Relaxed structures: P-6m2 WN(10-10) on Pnma AlO2H(100)

3 cells of WN(10-10) on 2 of AlO2H(100), with [1-210] along [010]; the film is strained by +0.6% and −0.4% in the plane and +0.0% along its normal. The learned potential PET-MAD placed the film on the substrate, for up to three pairs of terminations. DFT then relaxed up to 6 Å on each side of the interface, with the rest of the substrate held and the rest of the film rigid, and the same atoms of each slab alone.

The interface (16 Al, 16 H, 15 N, 32 O and 15 W atoms), relaxed in r2SCAN+rVV10:
94
Lattice="2.834 0 0 0 8.719 0 0 0 43.2" pbc="T T F"
H 0.71 1.529 6.645
H 0.71 5.888 6.645
O 0.71 0.562 6.678
O 0.71 4.921 6.678
Al 2.126 4.172 7.684
Al 2.126 8.532 7.684
O 0.709 3.039 8.093
O 0.709 7.399 8.093
O 2.126 0.897 9.125
O 2.126 5.257 9.125
Al 0.709 1.977 9.595
Al 0.709 6.336 9.595
H 2.124 3.987 10.129
H 2.124 8.346 10.129
O 2.126 3.042 10.449
O 2.126 7.401 10.449
O 0.709 1.313 11.468
O 0.709 5.672 11.468
H 0.709 0.367 11.809
H 0.709 4.727 11.809
Al 2.126 2.384 12.305
Al 2.126 6.743 12.305
O 0.709 3.457 12.818
O 0.709 7.817 12.818
O 2.126 1.278 13.796
O 2.126 5.637 13.796
Al 0.709 0.204 14.31
Al 0.709 4.564 14.31
H 2.126 2.547 14.805
H 2.126 6.907 14.805
O 2.126 3.492 15.146
O 2.126 7.852 15.146
O 0.709 0.867 16.157
O 0.709 5.227 16.157
H 0.709 1.812 16.498
H 0.709 6.172 16.498
Al 2.126 4.155 16.993
Al 2.126 8.515 16.993
O 0.709 3.082 17.507
O 0.709 7.441 17.507
O 2.126 0.902 18.485
O 2.126 5.262 18.485
Al 0.709 1.976 18.998
Al 0.709 6.335 18.998
H 2.126 3.992 19.493
H 2.126 8.351 19.493
O 2.126 3.047 19.835
O 2.126 7.406 19.835
O 0.708 1.326 20.82
O 0.708 5.661 20.919
H 0.708 0.384 21.124
H 0.708 4.715 21.284
Al 2.125 2.442 21.635
Al 2.125 6.685 21.786
O 0.708 3.477 22.205
O 0.708 7.78 22.243
O 2.125 1.299 23.066
O 2.125 5.595 23.372
Al 0.708 0.265 23.613
Al 0.708 4.479 23.865
H 2.124 2.396 23.951
H 2.125 7.153 24.403
O 2.124 3.281 24.459
O 2.125 8.137 24.503
N 0.708 1.313 25.874
N 0.708 4.521 26.024
N 0.708 7.096 26.262
W 2.125 2.847 26.537
W 2.125 8.633 26.694
W 2.125 5.777 26.967
N 2.124 4.077 28.245
N 2.124 1.4 28.271
N 2.124 7.341 28.487
W 0.707 2.829 29.074
W 0.708 0.015 29.178
W 0.709 5.829 29.299
N 0.708 1.49 30.848
N 0.708 4.396 30.848
N 0.708 7.303 30.848
W 2.125 0.037 31.67
W 2.125 2.943 31.67
W 2.125 5.85 31.67
N 2.125 1.492 33.3
N 2.125 4.398 33.3
N 2.125 7.305 33.3
W 0.706 0.036 34.144
W 0.706 2.942 34.144
W 0.706 5.848 34.144
N 0.709 1.489 35.798
N 0.709 4.395 35.798
N 0.709 7.301 35.798
W 2.126 0.035 36.507
W 2.126 2.941 36.507
W 2.126 5.847 36.507

The strained slab of P-6m2 WN(10-10) alone (15 N and 15 W atoms), relaxed in r2SCAN+rVV10:
30
Lattice="2.834 0 0 0 8.719 0 0 0 24" pbc="T T F"
N 0.703 1.472 6.75
N 0.703 4.378 6.751
N 0.703 7.284 6.751
W 2.118 0.018 7.454
W 2.118 2.925 7.454
W 2.118 5.831 7.454
N 2.119 1.472 9.121
N 2.119 4.378 9.12
N 2.119 7.284 9.121
W 0.703 0.018 9.888
W 0.702 2.925 9.888
W 0.702 5.831 9.888
N 0.702 1.472 11.554
N 0.702 4.378 11.554
N 0.702 7.284 11.554
W 2.119 0.018 12.376
W 2.119 2.925 12.376
W 2.119 5.831 12.376
N 2.119 1.473 14.006
N 2.119 4.38 14.006
N 2.119 7.286 14.006
W 0.7 0.017 14.85
W 0.7 2.924 14.85
W 0.7 5.83 14.85
N 0.703 1.47 16.504
N 0.703 4.376 16.504
N 0.703 7.283 16.504
W 2.119 0.016 17.213
W 2.119 2.923 17.213
W 2.119 5.829 17.213
